Relaxed surfaces of Fe4CoAl5 (P4/mmm)

Miller indices refer to the conventional cell with roughly a = 2.9 Å, c = 14.4 Å. A slab's termination, or an adsorbate's site, needn't be the most stable one. Unless it was free, the lattice is the bulk crystal's, which may come from another functional.

A (001) slab (10 Al, 2 Co and 8 Fe atoms), relaxed in r2SCAN with the first 8 atoms held:
20
Lattice="3.8971 0 0 0 3.8971 0 0 0 28.6917" pbc="T T F"
Al 1.949 0 12.064
Al 0 1.949 12.064
Fe 0 0 13.723
Fe 1.949 1.949 13.723
Al 1.949 0 15.375
Al 0 1.949 15.375
Co 0 0 16.843
Co 1.949 1.949 16.843
Fe 0 0 7.016
Fe 1.949 1.949 7.016
Al 1.949 0 8.731
Al 0 1.949 8.731
Fe 0 0 10.401
Fe 1.949 1.949 10.401
Al 1.949 0 18.307
Al 0 1.949 18.307
Fe 0 0 19.98
Fe 1.949 1.949 19.98
Al 1.949 0 21.598
Al 0 1.949 21.598
